Relaxed structures from a DFT study of CHCC(O)CHC adsorbed on Ir(211)

They can include metastable forms and reference structures, such as a clean host or a free molecule. Learned potentials proposed many of the starting structures, and made any amorphous part.

A slab (C5H2Ir72O), relaxed in rev-vdW-DF2 with the first 36 atoms held:
80
Lattice="10.5678 0 0 -2.1136 10.3543 0 0 0 25" pbc="T T F"
Ir 9.511 0.863 6
Ir 7.397 2.589 6
Ir 5.284 4.314 6
Ir 3.17 6.04 6
Ir 1.057 7.766 6
Ir -1.057 9.492 6
Ir 3.523 0 6.788
Ir 1.409 1.726 6.788
Ir -0.705 3.451 6.788
Ir 7.75 5.177 6.788
Ir 5.636 6.903 6.788
Ir 3.523 8.629 6.788
Ir 5.988 0.863 7.575
Ir 3.875 2.589 7.575
Ir 1.761 4.314 7.575
Ir -0.352 6.04 7.575
Ir 8.102 7.766 7.575
Ir 5.988 9.492 7.575
Ir 0 0 8.363
Ir 8.454 1.726 8.363
Ir 6.341 3.451 8.363
Ir 4.227 5.177 8.363
Ir 2.114 6.903 8.363
Ir 0 8.629 8.363
Ir 2.466 0.863 9.151
Ir 0.352 2.589 9.151
Ir 8.806 4.314 9.151
Ir 6.693 6.04 9.151
Ir 4.579 7.766 9.151
Ir 2.466 9.492 9.151
Ir 7.045 0 9.938
Ir 4.932 1.726 9.938
Ir 2.818 3.451 9.938
Ir 0.705 5.177 9.938
Ir -1.409 6.903 9.938
Ir 7.045 8.629 9.938
Ir 9.496 0.848 10.725
Ir 7.388 2.579 10.713
Ir 5.267 4.293 10.711
Ir 3.164 6.027 10.71
Ir 1.05 7.75 10.709
Ir -1.074 9.475 10.708
Ir 1.368 1.692 11.49
Ir 9.846 3.44 11.454
Ir 7.736 5.149 11.468
Ir 5.619 6.871 11.463
Ir 3.506 8.597 11.45
Ir 1.39 10.329 11.457
Ir 3.883 2.593 12.246
Ir 8.103 7.768 12.244
Ir 5.999 0.868 12.253
Ir 1.759 4.309 12.259
Ir -0.367 6.044 12.265
Ir 5.984 9.493 12.256
Ir 8.424 1.674 13.143
Ir 6.312 3.457 13.113
Ir 4.234 5.188 13.149
Ir 2.104 6.887 13.123
Ir 0.032 8.63 13.092
Ir -2.061 10.339 13.226
Ir 2.524 0.866 13.789
Ir 6.692 5.998 13.782
Ir 4.542 7.733 13.778
Ir 2.462 9.463 13.771
Ir 0.443 2.604 13.884
Ir 8.779 4.308 13.892
Ir 4.907 1.652 14.503
Ir 2.841 3.421 14.51
Ir 0.694 5.196 14.509
Ir 4.828 10.248 14.511
Ir 9.141 6.926 14.56
Ir 6.892 8.546 14.553
C 9.146 2.52 14.8
C 8.427 9.89 15.228
C 8.775 8.573 15.685
C 10.034 2.065 15.819
C 10.315 0.64 16.246
H -0.326 2.756 16.643
H 8.841 8.428 16.777
O 10.456 0.411 17.438

A slab (C5H2Ir72O), relaxed in rev-vdW-DF2 with the first 36 atoms held:
80
Lattice="10.5678 0 0 -2.1136 10.3543 0 0 0 25" pbc="T T F"
Ir 9.511 0.863 6
Ir 7.397 2.589 6
Ir 5.284 4.314 6
Ir 3.17 6.04 6
Ir 1.057 7.766 6
Ir -1.057 9.492 6
Ir 3.523 0 6.788
Ir 1.409 1.726 6.788
Ir -0.705 3.451 6.788
Ir 7.75 5.177 6.788
Ir 5.636 6.903 6.788
Ir 3.523 8.629 6.788
Ir 5.988 0.863 7.575
Ir 3.875 2.589 7.575
Ir 1.761 4.314 7.575
Ir -0.352 6.04 7.575
Ir 8.102 7.766 7.575
Ir 5.988 9.492 7.575
Ir 0 0 8.363
Ir 8.454 1.726 8.363
Ir 6.341 3.451 8.363
Ir 4.227 5.177 8.363
Ir 2.114 6.903 8.363
Ir 0 8.629 8.363
Ir 2.466 0.863 9.151
Ir 0.352 2.589 9.151
Ir 8.806 4.314 9.151
Ir 6.693 6.04 9.151
Ir 4.579 7.766 9.151
Ir 2.466 9.492 9.151
Ir 7.045 0 9.938
Ir 4.932 1.726 9.938
Ir 2.818 3.451 9.938
Ir 0.705 5.177 9.938
Ir -1.409 6.903 9.938
Ir 7.045 8.629 9.938
Ir 9.489 0.839 10.72
Ir 7.383 2.57 10.714
Ir 5.262 4.297 10.719
Ir 3.161 6.019 10.707
Ir 1.04 7.752 10.712
Ir -1.078 9.475 10.718
Ir 1.385 1.703 11.46
Ir 9.851 3.429 11.459
Ir 7.728 5.158 11.454
Ir 5.604 6.856 11.479
Ir 3.507 8.599 11.46
Ir 1.382 10.337 11.46
Ir 1.778 4.323 12.236
Ir 5.994 0.873 12.254
Ir 3.872 2.6 12.271
Ir -0.339 6.037 12.258
Ir 8.118 7.765 12.269
Ir 6.004 9.489 12.263
Ir 0.003 0.008 13.138
Ir 6.322 3.461 13.13
Ir 2.119 6.936 13.076
Ir -0.005 8.627 13.119
Ir 8.448 1.742 13.153
Ir 4.23 5.21 13.32
Ir 2.455 0.838 13.784
Ir 0.32 2.571 13.77
Ir 8.761 4.282 13.757
Ir 6.728 6.031 13.792
Ir 4.589 7.805 13.79
Ir 2.46 9.497 13.779
Ir 4.88 1.643 14.503
Ir 7.02 8.565 14.508
Ir 4.885 10.307 14.501
Ir 2.753 3.325 14.555
Ir 0.693 5.151 14.552
Ir 9.158 6.832 14.597
C 3.654 5.122 15.3
C 2.32 5.348 15.713
C -0.057 6.447 15.954
H 4.444 5.167 16.062
C 1.969 5.897 17.106
C 0.65 6.556 17.108
O 2.751 5.831 18.042
H 0.324 7.1 17.997

A slab (C5H2Ir72O), relaxed in rev-vdW-DF2 with the first 36 atoms held:
80
Lattice="10.5678 0 0 -2.1136 10.3543 0 0 0 25" pbc="T T F"
Ir 9.511 0.863 6
Ir 7.397 2.589 6
Ir 5.284 4.314 6
Ir 3.17 6.04 6
Ir 1.057 7.766 6
Ir -1.057 9.492 6
Ir 3.523 0 6.788
Ir 1.409 1.726 6.788
Ir -0.705 3.451 6.788
Ir 7.75 5.177 6.788
Ir 5.636 6.903 6.788
Ir 3.523 8.629 6.788
Ir 5.988 0.863 7.575
Ir 3.875 2.589 7.575
Ir 1.761 4.314 7.575
Ir -0.352 6.04 7.575
Ir 8.102 7.766 7.575
Ir 5.988 9.492 7.575
Ir 0 0 8.363
Ir 8.454 1.726 8.363
Ir 6.341 3.451 8.363
Ir 4.227 5.177 8.363
Ir 2.114 6.903 8.363
Ir 0 8.629 8.363
Ir 2.466 0.863 9.151
Ir 0.352 2.589 9.151
Ir 8.806 4.314 9.151
Ir 6.693 6.04 9.151
Ir 4.579 7.766 9.151
Ir 2.466 9.492 9.151
Ir 7.045 0 9.938
Ir 4.932 1.726 9.938
Ir 2.818 3.451 9.938
Ir 0.705 5.177 9.938
Ir -1.409 6.903 9.938
Ir 7.045 8.629 9.938
Ir 9.503 0.852 10.72
Ir 7.388 2.568 10.721
Ir 5.271 4.296 10.713
Ir 3.157 6.021 10.719
Ir 1.044 7.75 10.718
Ir -1.069 9.476 10.717
Ir 1.401 1.705 11.455
Ir 9.849 3.432 11.455
Ir 7.729 5.152 11.451
Ir 5.603 6.889 11.481
Ir 3.51 8.603 11.504
Ir 1.399 10.333 11.466
Ir 3.878 2.584 12.235
Ir 8.093 7.774 12.249
Ir 6 0.866 12.273
Ir 1.768 4.314 12.259
Ir -0.345 6.044 12.258
Ir 6 9.518 12.276
Ir 0.005 0.019 13.13
Ir 8.455 1.719 13.147
Ir 6.352 3.441 13.13
Ir 4.239 5.146 13.134
Ir 2.099 6.891 13.13
Ir 0.001 8.64 13.136
Ir 2.454 0.873 13.772
Ir 0.349 2.589 13.784
Ir 8.816 4.304 13.779
Ir 6.713 5.987 13.762
Ir 4.554 7.66 13.826
Ir 2.393 9.465 13.85
Ir 2.772 3.396 14.498
Ir 0.654 5.115 14.504
Ir 9.114 6.836 14.504
Ir 4.869 1.768 14.576
Ir 7.162 8.548 14.577
Ir 4.868 10.314 14.65
C 5.474 8.591 15.532
C 3.109 9.672 15.761
C 5.391 0.655 16.142
C 4.513 7.686 16.076
C 3.266 8.375 16.52
H 4.791 6.746 16.559
H 5.63 1.005 17.154
O 2.479 7.976 17.355

A slab (C5H2Ir72O), relaxed in rev-vdW-DF2 with the first 36 atoms held:
80
Lattice="10.5678 0 0 -2.1136 10.3543 0 0 0 25" pbc="T T F"
Ir 9.511 0.863 6
Ir 7.397 2.589 6
Ir 5.284 4.314 6
Ir 3.17 6.04 6
Ir 1.057 7.766 6
Ir -1.057 9.492 6
Ir 3.523 0 6.788
Ir 1.409 1.726 6.788
Ir -0.705 3.451 6.788
Ir 7.75 5.177 6.788
Ir 5.636 6.903 6.788
Ir 3.523 8.629 6.788
Ir 5.988 0.863 7.575
Ir 3.875 2.589 7.575
Ir 1.761 4.314 7.575
Ir -0.352 6.04 7.575
Ir 8.102 7.766 7.575
Ir 5.988 9.492 7.575
Ir 0 0 8.363
Ir 8.454 1.726 8.363
Ir 6.341 3.451 8.363
Ir 4.227 5.177 8.363
Ir 2.114 6.903 8.363
Ir 0 8.629 8.363
Ir 2.466 0.863 9.151
Ir 0.352 2.589 9.151
Ir 8.806 4.314 9.151
Ir 6.693 6.04 9.151
Ir 4.579 7.766 9.151
Ir 2.466 9.492 9.151
Ir 7.045 0 9.938
Ir 4.932 1.726 9.938
Ir 2.818 3.451 9.938
Ir 0.705 5.177 9.938
Ir -1.409 6.903 9.938
Ir 7.045 8.629 9.938
Ir 9.496 0.847 10.714
Ir 7.388 2.571 10.718
Ir 5.273 4.3 10.707
Ir 3.153 6.02 10.726
Ir 1.048 7.748 10.727
Ir -1.069 9.472 10.709
Ir 1.386 1.698 11.446
Ir 3.515 8.617 11.444
Ir 9.829 3.408 11.501
Ir 7.739 5.143 11.488
Ir 5.618 6.884 11.459
Ir 1.392 10.329 11.452
Ir 3.875 2.597 12.248
Ir 1.761 4.317 12.249
Ir 5.988 9.495 12.247
Ir 5.989 0.867 12.253
Ir -0.347 6.043 12.26
Ir 8.098 7.783 12.253
Ir 0.035 0.014 13.084
Ir 6.327 3.444 13.096
Ir 2.122 6.915 13.149
Ir -0.008 8.62 13.136
Ir 8.474 1.702 13.249
Ir 4.234 5.183 13.154
Ir 2.456 0.859 13.774
Ir 6.666 6.042 13.779
Ir 4.561 7.731 13.769
Ir 2.427 9.474 13.774
Ir 0.406 2.56 13.892
Ir 8.708 4.339 13.899
Ir 4.863 1.659 14.495
Ir 2.865 3.393 14.51
Ir 0.685 5.143 14.514
Ir 9.067 6.927 14.506
Ir 7.035 8.639 14.556
Ir 4.779 10.262 14.552
C 8.479 1.209 15.238
C -0.406 3.686 15.34
C 6.659 10.248 15.705
C 8.929 3.612 16.033
C 8.209 2.323 16.224
H 8.675 4.371 16.78
H 6.693 10.092 16.796
O 7.411 2.162 17.137

A slab (C5H2Ir72O), relaxed in rev-vdW-DF2 with the first 36 atoms held:
80
Lattice="10.5678 0 0 -2.1136 10.3543 0 0 0 25" pbc="T T F"
Ir 9.511 0.863 6
Ir 7.397 2.589 6
Ir 5.284 4.314 6
Ir 3.17 6.04 6
Ir 1.057 7.766 6
Ir -1.057 9.492 6
Ir 3.523 0 6.788
Ir 1.409 1.726 6.788
Ir -0.705 3.451 6.788
Ir 7.75 5.177 6.788
Ir 5.636 6.903 6.788
Ir 3.523 8.629 6.788
Ir 5.988 0.863 7.575
Ir 3.875 2.589 7.575
Ir 1.761 4.314 7.575
Ir -0.352 6.04 7.575
Ir 8.102 7.766 7.575
Ir 5.988 9.492 7.575
Ir 0 0 8.363
Ir 8.454 1.726 8.363
Ir 6.341 3.451 8.363
Ir 4.227 5.177 8.363
Ir 2.114 6.903 8.363
Ir 0 8.629 8.363
Ir 2.466 0.863 9.151
Ir 0.352 2.589 9.151
Ir 8.806 4.314 9.151
Ir 6.693 6.04 9.151
Ir 4.579 7.766 9.151
Ir 2.466 9.492 9.151
Ir 7.045 0 9.938
Ir 4.932 1.726 9.938
Ir 2.818 3.451 9.938
Ir 0.705 5.177 9.938
Ir -1.409 6.903 9.938
Ir 7.045 8.629 9.938
Ir 9.492 0.847 10.716
Ir 7.381 2.569 10.717
Ir 5.27 4.296 10.718
Ir 3.158 6.023 10.714
Ir 1.041 7.746 10.719
Ir -1.075 9.47 10.723
Ir 1.383 1.702 11.459
Ir 9.847 3.437 11.462
Ir 7.733 5.158 11.463
Ir 5.621 6.883 11.46
Ir 3.504 8.604 11.461
Ir 1.383 10.328 11.465
Ir 5.995 0.867 12.26
Ir 3.871 2.603 12.261
Ir 1.776 4.332 12.254
Ir -0.355 6.053 12.268
Ir 8.115 7.765 12.274
Ir 6 9.505 12.266
Ir 8.46 1.738 13.147
Ir 4.233 5.188 13.136
Ir 2.123 6.907 13.123
Ir -0.005 8.623 13.141
Ir 8.445 10.352 13.123
Ir 6.342 3.453 13.151
Ir 2.456 0.858 13.783
Ir 0.347 2.57 13.776
Ir 8.774 4.3 13.775
Ir 6.681 6.013 13.778
Ir 4.578 7.771 13.781
Ir 2.449 9.49 13.781
Ir 4.869 1.664 14.502
Ir 2.75 3.386 14.503
Ir 0.647 5.104 14.549
Ir 4.852 10.305 14.5
Ir 6.975 8.562 14.555
Ir -1.403 6.903 14.701
C 0.057 6.192 16.015
C 7.597 8.587 16.415
C 8.696 7.784 16.461
H 7.181 9.167 17.245
C 0.117 6.624 17.294
C -0.967 7.539 17.648
H 0.873 6.327 18.022
O -1.168 8.06 18.737
